Relaxed structures: amorphous W51B36Zr13

A learned potential made each cell by melting and quenching, and DFT then relaxed it at 0 K.

A cell of the glass, with its volume free (36 B, 51 W and 13 Zr atoms), relaxed in r2SCAN:
100
Lattice="11.0176 0 0 0 11.0176 0 0 0 11.0176" pbc="T T T"
B 5.606 0.551 0.107
W 2.442 7.166 0.057
B 5.984 2.422 0.41
Zr 1.884 10.321 0.384
W 5.749 4.959 0.511
W 9.184 2.499 0.605
Zr 0.728 4.866 0.64
W 7.03 7.373 0.678
B 2.79 3.525 0.751
W 8.809 5.338 0.871
B 3.28 5.2 0.951
Zr 4.784 9.524 1.034
W 7.362 0.623 1.391
W 0.29 7.625 1.572
B 2.656 8.323 1.948
W 4.607 6.765 1.966
W 2.113 1.959 2.181
Zr 10.201 0.184 2.313
W 4.944 1.294 2.377
W 6.821 3.297 2.441
W 7.953 9.245 2.415
B 8.855 3.912 2.484
W 10.833 3.067 2.618
B 2.992 10.116 2.553
B 1.529 10.972 2.563
W 3.932 3.901 2.728
B 6.011 8.338 2.744
B 8.752 2.132 3.033
B 5.703 5.103 3.051
Zr 2.097 6.106 3.114
B 5.973 10.28 3.078
W 7.394 6.521 3.221
W 10.01 5.721 3.271
W 1.205 9.139 3.644
W 3.972 8.555 3.846
B 3.268 2.225 4.12
W 7.245 0.842 4.158
B 0.339 7.159 4.268
B 6.73 4.742 4.441
W 9.495 8.307 4.406
B 10.536 10.368 4.528
W 4.334 0.062 4.629
W 1.544 0.729 4.61
W 8.75 3.892 4.767
B 3.346 3.955 4.835
Zr 1.003 3.709 4.94
W 6.52 9.01 4.899
W 10.061 1.53 5.035
Zr 4.709 6.027 5.138
Zr 5.4 2.792 5.284
B 2.516 9.643 5.391
W 2.075 7.422 5.779
W 8.626 10.397 5.823
B 2.941 2.311 5.934
W 7.534 6.489 5.935
B 7.066 4.27 6.15
W 10.652 5.927 6.137
W 0.38 9.829 6.489
B 10.162 3.356 6.645
W 4.287 8.856 6.659
W 5.886 0.354 6.839
W 7.922 2.206 6.907
W 2.844 4.618 6.969
W 2.874 0.039 7.088
B 10.021 0.77 7.144
W 1.001 1.961 7.192
B 5.688 7.068 7.224
B 0.378 7.745 7.346
W 9.195 7.962 7.326
B 3.865 6.728 7.381
B 1.343 6.356 7.655
W 6.739 9.043 7.653
W 8.744 4.804 7.751
Zr 5.716 4.756 8.058
W 3.909 2.327 8.214
B 7.222 6.843 8.176
W 0.534 4.276 8.305
W 2.202 8.385 8.519
W 8.935 10.495 8.521
B 10.822 8.861 8.66
B 2.698 6.235 8.821
W 9.619 2.195 8.873
W 0.601 10.931 8.9
W 4.607 10.492 9.186
B 2.628 0.759 9.29
W 6.605 1.53 9.326
B 7.802 7.928 9.434
Zr 10.518 6.597 9.483
Zr 4.986 7.433 9.561
W 3.319 4.443 9.876
B 5.268 3.272 9.965
W 7.578 3.858 9.998
B 9.891 4.253 9.961
B 0.735 8.581 10.201
W 6.925 9.877 10.299
Zr 1.028 2.322 10.434
B 8.551 0.55 10.506
B 10.264 0.615 10.559
W 3.847 1.738 10.849
Zr 9.581 9.209 10.906

A cell of the glass, with its volume free (36 B, 51 W and 13 Zr atoms), relaxed in r2SCAN:
100
Lattice="11.035 0 0 0 11.035 0 0 0 11.035" pbc="T T T"
W 4.947 3.135 0.363
B 9.77 9.804 0.368
W 10.527 2.413 0.517
W 8.253 6.438 0.521
W 5.659 7.829 0.464
W 5.514 10.945 0.484
W 3.248 9.534 0.639
Zr 8.442 0.606 0.709
W 1.513 6.569 0.706
W 7.858 3.738 0.797
W 4.11 5.617 0.87
B 6.306 5.683 1.262
W 0.603 8.816 1.259
B 1.655 10.853 1.338
B 1.178 1.376 1.421
Zr 1.891 3.641 1.417
B 10.372 6.823 1.465
B 6.866 9.567 1.699
W 8.956 8.561 1.955
B 5.139 9.303 1.976
W 10.172 4.674 2.221
B 9.102 2.398 2.32
Zr 6.382 1.871 2.407
B 4.121 3.308 2.637
B 1.875 9.795 2.717
Zr 3.173 0.906 2.835
W 3.429 8.206 2.818
Zr 10.624 10.904 2.787
B 7.91 10.269 2.97
W 5.885 4.621 3.143
W 3.112 5.637 3.226
Zr 6.248 7.405 3.204
W 0.044 2.506 3.578
B 1.02 4.692 3.59
W 8.969 6.442 3.624
W 5.742 10.505 3.679
W 8.162 3.604 3.942
Zr 0.564 7.424 3.867
W 8.208 0.865 4.408
W 2.583 3.166 4.395
B 1.307 1.116 4.775
B 3.075 7.252 4.815
W 5.188 2.344 4.913
W 2.072 9.981 4.914
B 4.118 0.021 5.147
Zr 8.609 8.968 5.076
W 10.339 4.599 5.158
B 6.459 4.079 5.357
W 4.732 5.615 5.446
W 4.815 8.788 5.48
W 1.883 5.387 5.663
B 6.482 7.459 5.655
W 10.367 0.244 5.805
W 7.709 5.714 5.995
B 0.162 8.992 6.124
B 3.567 3.91 6.227
W 6.035 0.155 6.437
W 8.063 2.576 6.44
W 0.364 2.509 6.555
B 3.446 10.191 6.635
W 10.346 6.841 6.708
B 8.268 11.018 6.711
Zr 3.2 1.56 6.941
B 5.873 2.373 7.098
Zr 2.666 7.797 7.059
B 2.141 3.768 7.187
B 0.523 4.693 7.243
W 7.072 8.857 7.44
W 5.57 6.68 7.647
W 1.265 10.516 7.633
W 9.487 4.301 7.938
W 9.622 9.532 7.917
B 0.435 8.285 7.985
B 7.221 4.98 8.073
B 5.275 1.359 8.289
Zr 4.143 4.275 8.501
B 1.142 1.369 8.6
W 9.791 1.395 8.609
W 8.423 6.826 8.72
W 1.016 6.206 8.81
Zr 4.645 9.821 8.842
W 7.304 0.315 8.902
W 7.011 2.945 9.142
W 1.14 3.426 9.205
B 6.228 7.758 9.358
W 1.755 8.889 9.627
W 3.663 7.06 9.709
B 8.282 4.798 9.781
B 5.326 1.389 9.922
B 9.248 3.224 9.928
B 9.299 10.539 9.852
W 6.169 5.459 10.044
B 2.442 5.159 10.198
W 10.303 7.984 10.209
Zr 2.894 1.188 10.413
B 3.02 3.57 10.418
W 7.673 9.104 10.376
W 0.322 0.024 10.519
W 10.374 5.136 10.638
B 6.655 1.816 11.002

A cell of the glass, with its volume free (36 B, 51 W and 13 Zr atoms), relaxed in r2SCAN:
100
Lattice="11.0335 0 0 0 11.0335 0 0 0 11.0335" pbc="T T T"
W 2.67 3.014 0.127
B 8.873 8.329 0.067
W 5.111 6.799 0.31
Zr 0.006 7.09 0.304
W 2.694 5.706 0.469
B 8.055 9.882 0.476
B 7.69 3.03 0.556
W 5.454 4.144 0.573
W 7.941 6.334 0.696
Zr 3.342 0.143 0.816
Zr 10.77 10.263 0.795
Zr 6.148 1.46 1.436
W 0.461 4.168 1.495
Zr 2.575 8.308 1.537
W 5.726 9.437 1.529
B 3.988 2.624 1.82
B 8.63 10.805 1.842
B 6.522 7.483 2.007
B 6.101 5.759 2.118
W 9.189 1.815 2.244
B 1.202 6.147 2.217
W 8.628 8.552 2.245
W 7.64 4.078 2.478
B 5.33 3.371 2.737
W 9.852 5.8 2.729
W 3.182 4.485 2.79
Zr 1.193 1.895 2.936
B 3.984 9.376 3.012
B 4.694 10.911 2.98
B 9.974 3.603 3.332
W 4.673 7.18 3.316
W 0.381 8.035 3.284
B 2.352 6.64 3.365
W 7.112 10.771 3.437
B 6.566 8.514 3.576
W 7.552 6.472 3.743
W 9.958 10.409 3.787
W 4.039 1.846 3.869
W 2.411 10.604 3.919
B 9.529 7.635 4.193
W 6.756 2.252 4.282
W 5.525 4.832 4.438
Zr 0.73 4.976 4.639
B 3.198 5.872 4.681
W 9.895 1.82 4.916
B 0.581 0.23 5.038
W 2.421 8.093 4.989
B 6.179 7.509 5.113
B 0.615 9.521 5.065
W 8.568 4.182 5.189
B 9.489 6.189 5.207
B 8.327 0.135 5.322
W 8.007 8.86 5.328
Zr 4.953 9.58 5.3
B 6.563 0.335 5.446
W 3.221 3.87 5.713
W 1.373 1.844 6.243
B 10.637 3.365 6.229
W 4.624 6.598 6.297
W 10.609 7.781 6.323
W 4.786 1.361 6.396
W 7.581 6.285 6.638
W 7.726 1.833 6.786
W 5.8 3.805 6.923
W 1.979 9.922 6.894
Zr 10.108 10.729 6.938
B 0.98 3.99 7.016
Zr 1.94 6.36 7.199
B 3.659 8.384 7.174
W 10.045 5.164 7.404
W 7.105 10.383 7.359
B 8.493 8.478 7.469
B 3.079 0.886 7.608
B 8.082 3.925 7.625
B 5.822 5.853 7.83
B 6.03 1.105 8.235
W 2.606 3.077 8.187
W 10.053 2.507 8.306
W 4.405 10.309 8.391
B 8.471 0.78 8.631
B 0.123 6.686 8.749
Zr 6.112 7.994 8.783
W 0.222 8.964 8.893
Zr 4.065 5.16 9.13
W 9.05 7.077 9.145
Zr 1.634 0.424 9.299
W 7.212 5.264 9.322
B 10.267 0.283 9.415
W 8.698 9.702 9.409
W 4.451 1.877 9.513
W 7.09 2.665 9.451
W 0.802 4.562 9.481
W 2.978 8.275 9.483
B 1.749 6.471 9.589
W 6.311 10.815 10.146
B 4.743 9.101 10.573
B 1.558 9.331 10.661
W 8.719 1.1 10.85
W 0.13 2.102 10.86
W 9.347 4.268 10.916

A cell of the glass, with its volume free (36 B, 51 W and 13 Zr atoms), relaxed in r2SCAN:
100
Lattice="11.0602 0 0 0 11.0602 0 0 0 11.0602" pbc="T T T"
B 0.774 1.152 0.216
W 9.479 5.021 0.187
W 6.505 6.062 0.186
W 1.145 10.045 0.368
W 4.766 4.001 0.537
W 2.227 7.312 0.53
W 5.132 8.38 0.632
B 3.107 9.274 0.736
Zr 6.676 1.051 0.813
B 7.114 9.625 0.772
B 2.475 3.541 0.957
W 8.394 7.817 1.286
B 10.219 9.222 1.28
Zr 9.772 2.036 1.511
B 3.73 2.348 1.537
W 3.908 0.082 1.748
B 8.033 5.737 1.665
W 7.389 3.721 1.758
Zr 0.671 4.72 2.026
W 1.706 1.701 2.082
W 4.398 6.383 2.293
W 8.556 10.522 2.331
B 2.23 6.508 2.436
W 0.312 7.804 2.586
W 11.057 10.598 2.841
B 5.503 4.467 2.904
W 3.046 8.769 2.88
B 7.666 1.784 3.003
W 3.183 4.129 3.046
W 6.107 8.978 2.968
W 5.241 2.202 3.211
Zr 9.408 5.438 3.446
W 6.788 6.39 3.403
W 8.888 8.425 4
B 4.683 7.517 4.203
W 2.287 11.019 4.232
W 9.309 2.606 4.372
W 4.843 10.859 4.436
W 0.779 2.426 4.579
W 7.04 3.655 4.646
Zr 2.148 6.637 4.601
B 10.758 7.138 4.582
Zr 7.618 11.05 4.887
B 10.976 0.02 5.038
W 3.285 2.288 4.984
B 2.329 4.299 5.235
W 0.737 9.06 5.271
Zr 4.815 5.136 5.665
W 6.126 8.317 5.72
Zr 0.017 4.833 5.791
B 4.071 7.366 5.825
B 9.997 1.142 5.855
W 7.93 6.27 5.924
B 8.388 8.826 6.004
B 8.767 3.948 6.112
W 5.475 2.181 6.235
W 3.232 9.298 6.303
B 3.649 0.515 6.352
W 1.353 0.533 6.707
W 10.168 7.44 6.696
W 7.935 1.797 6.995
W 9.834 10.339 7.14
W 5.647 10.773 7.197
B 4.752 7.083 7.347
B 9.309 5.041 7.421
Zr 2.297 6.508 7.364
B 6.413 6.64 7.409
W 10.358 2.684 7.561
Zr 2.32 3.203 7.63
W 7.17 4.247 7.733
B 4.905 3.632 7.8
W 7.553 8.995 7.994
W 0.988 9.301 8.293
W 3.32 0.041 8.611
B 9.275 0.888 8.643
B 0.053 7.379 8.615
W 0.063 5.271 8.746
B 9.851 8.597 8.708
B 7.537 0.456 8.817
W 5.074 5.506 8.893
B 9.155 4.273 9.02
Zr 8.34 6.615 9.14
W 0.415 0.817 9.201
W 5.696 2.051 9.195
Zr 3.636 8.284 9.301
B 4.058 3.541 9.355
B 1.43 6.998 9.529
W 5.964 10.181 9.807
W 8.466 2.476 9.924
W 2.563 4.978 10.121
Zr 9.078 10.196 10.411
W 2.907 1.965 10.467
B 7.124 8.352 10.508
B 4.635 0.667 10.586
W 0.565 3.252 10.565
B 6.679 3.427 10.729
B 3.819 10.281 10.685
W 10.678 7.672 10.775
B 0.591 5.673 10.881
B 4.219 6.269 11.035

A cell of the glass, with its volume free (36 B, 51 W and 13 Zr atoms), relaxed in r2SCAN:
100
Lattice="11.0484 0 0 0 11.0484 0 0 0 11.0484" pbc="T T T"
W 2.685 5.95 0.078
W 1.496 10.446 0.054
W 8.294 0.2 0.529
W 5.902 1.644 0.717
W 7.203 8.625 0.807
B 10.436 0.179 0.94
W 6.911 5.753 1.139
W 4.195 9.792 1.067
W 1.577 8.102 1.202
B 0.866 5.348 1.344
Zr 9.668 6.307 1.298
B 6.019 3.725 1.443
W 8.359 3.186 1.608
B 3.655 7.42 1.629
B 6.292 10.663 1.601
W 0.927 1.396 1.775
W 10.077 9.266 1.81
B 4.457 2.919 1.876
W 2.326 3.649 1.959
B 1.794 10.24 2.245
W 4.604 5.333 2.283
B 7.26 0.982 2.475
B 7.846 7.416 2.686
W 3.567 0.945 2.81
W 9.538 1.037 2.91
W 10.669 3.934 2.876
W 5.576 7.666 2.863
W 2.149 6.196 3.114
B 5.391 10.063 3.07
W 7.643 9.747 3.2
W 6.367 2.942 3.4
W 3.375 9.156 3.468
W 7.801 5.276 3.748
W 0.742 8.424 3.709
B 1.724 2.209 3.767
B 9.871 9.803 4.037
B 8.783 3.225 4.087
W 3.772 3.46 4.083
B 0.047 6.049 4.052
W 0.945 0.022 4.187
B 7.226 7.74 4.354
W 9.425 7.499 4.461
B 4.913 1.503 4.731
B 4.262 10.879 4.728
W 1.408 4.264 4.842
B 2.514 7.753 4.828
B 9.744 0.147 5.029
Zr 7.379 0.982 5.067
W 10.696 2.218 5.05
Zr 4.03 6.095 5.308
W 5.535 9.058 5.285
W 2.812 1.535 5.67
W 8.196 9.423 5.938
Zr 9.991 5.026 6.021
W 1.019 6.895 5.994
W 10.826 9.503 6.194
W 2.57 9.552 6.199
B 3.061 3.868 6.29
Zr 5.314 3.247 6.428
Zr 6.925 6.567 6.464
B 1.152 0.409 6.646
W 5.16 0.348 6.802
B 1.958 5.05 6.834
Zr 8.133 3.483 6.854
B 4.745 7.698 7.216
Zr 9.566 0.91 7.321
W 9.707 7.519 7.548
B 4.377 9.443 7.466
B 7.327 10.919 7.541
B 6.955 1.563 7.62
Zr 1.167 2.754 7.739
B 0.929 8.177 7.842
B 8.461 5.706 7.91
W 6.457 8.891 8.043
Zr 3.897 5.288 8.375
W 3.135 0.423 8.468
W 1.096 6.014 8.631
W 0.63 10.342 8.573
B 9.926 2.905 8.701
B 5.643 6.942 8.65
W 8.805 9.799 8.953
W 5.291 2.307 9.059
W 6.672 4.954 9.166
Zr 3.091 8.39 9.177
W 9.777 4.923 9.313
W 7.902 7.236 9.594
B 1.549 1.274 9.728
W 7.943 2.256 9.686
Zr 5.853 10.64 9.919
W 11.025 8.029 10.031
W 10.444 1.26 10.083
Zr 0.951 3.604 10.65
B 10.267 10.107 10.65
B 8.286 4.546 10.823
B 0.427 6.008 10.828
B 6.74 3.654 10.941
W 4.479 4.095 10.922
W 5.125 7.169 10.86
B 9.145 8.658 10.941
W 3.349 1.592 11.022

A cell of the glass, with its volume free (36 B, 51 W and 13 Zr atoms), relaxed in r2SCAN:
100
Lattice="11.0356 0 0 0 11.0356 0 0 0 11.0356" pbc="T T T"
W 6.406 4.177 0.052
B 7.648 6.08 0.064
Zr 3.382 8.641 0.054
Zr 9.394 2.484 0.18
B 2.418 2.199 0.313
W 0.096 8.283 0.364
W 4.002 0.209 0.821
B 0.694 2.048 0.824
W 8.755 10.426 0.777
W 5.94 7.186 1.121
B 7.292 8.888 1.366
W 4.265 2.811 1.522
W 1.439 3.998 1.547
W 6.732 1.493 1.589
B 1.695 9.904 1.599
B 7.765 3.534 1.684
B 7.446 5.471 1.748
B 0.309 6.13 1.689
W 8.873 7.288 1.661
W 3.941 5.561 1.933
B 10.849 2.596 2.192
W 10.658 0.305 2.282
W 1.892 7.727 2.343
B 10.399 9.043 2.339
B 3.259 9.746 2.516
W 5.634 9.79 2.487
Zr 2.147 1.202 2.568
B 8.339 0.393 2.793
Zr 9.613 4.815 2.815
W 6.233 3.987 3.196
B 5.235 1.843 3.271
W 8.865 2.391 3.256
W 8.286 9.303 3.416
W 6.595 6.684 3.619
W 4.14 7.899 3.718
W 1.722 5.336 3.798
B 10.338 9.731 3.885
W 3.496 3.386 4.02
Zr 10.68 7.274 4.023
B 4.402 5.533 4.126
W 0.616 2.752 4.223
W 6.852 0.651 4.449
Zr 1.481 9.784 4.357
Zr 4.086 0.107 4.719
W 9.756 0.566 4.923
B 5.412 2.406 4.926
B 2.13 7.409 4.863
W 6.413 8.934 5.205
W 10.512 4.572 5.483
W 5.735 4.534 5.625
W 7.874 2.994 5.814
B 1.039 6.177 5.756
W 9.709 9.027 5.896
W 1.98 1.469 6.121
Zr 8.296 6.134 6.077
B 4.056 2.91 6.159
W 3.03 5.165 6.354
B 10.532 6.835 6.35
W 3.825 8.679 6.412
B 5.629 10.626 6.401
B 2.367 10.325 6.481
W 5.733 6.908 6.807
W 8.005 10.942 6.785
W 1.273 8.034 6.851
B 7.907 8.465 6.942
W 5.786 1.72 7.05
W 10.529 2.336 7.031
B 9.132 4.063 7.426
Zr 0.213 10.516 7.66
Zr 0.303 5.428 8.087
W 3.072 2.614 8.233
Zr 5.264 4.37 8.242
B 7.572 7.365 8.201
W 6.342 9.361 8.161
B 1.177 1.519 8.418
W 9.876 7.872 8.378
Zr 3.83 10.954 8.407
B 2.517 4.619 8.581
W 3.254 6.686 8.648
B 2.614 8.849 8.581
W 7.81 2.523 8.661
B 4.365 8.572 8.679
B 6.569 0.513 8.964
W 8.06 5.297 9.013
B 10.518 1.574 9.116
B 9.833 3.73 9.058
W 8.893 0.042 9.232
B 1.272 7.803 9.192
W 5.811 7.032 9.62
W 0.917 3.22 9.845
W 5.221 1.938 10.045
B 10.114 9.492 9.958
W 8.174 8.185 10.307
B 7.38 1.033 10.521
W 3.508 4.142 10.508
Zr 0.919 0.129 10.571
W 10.054 5.638 10.738
W 1.698 6.127 10.846
W 6.148 10.106 10.754
B 4.098 6.302 10.858
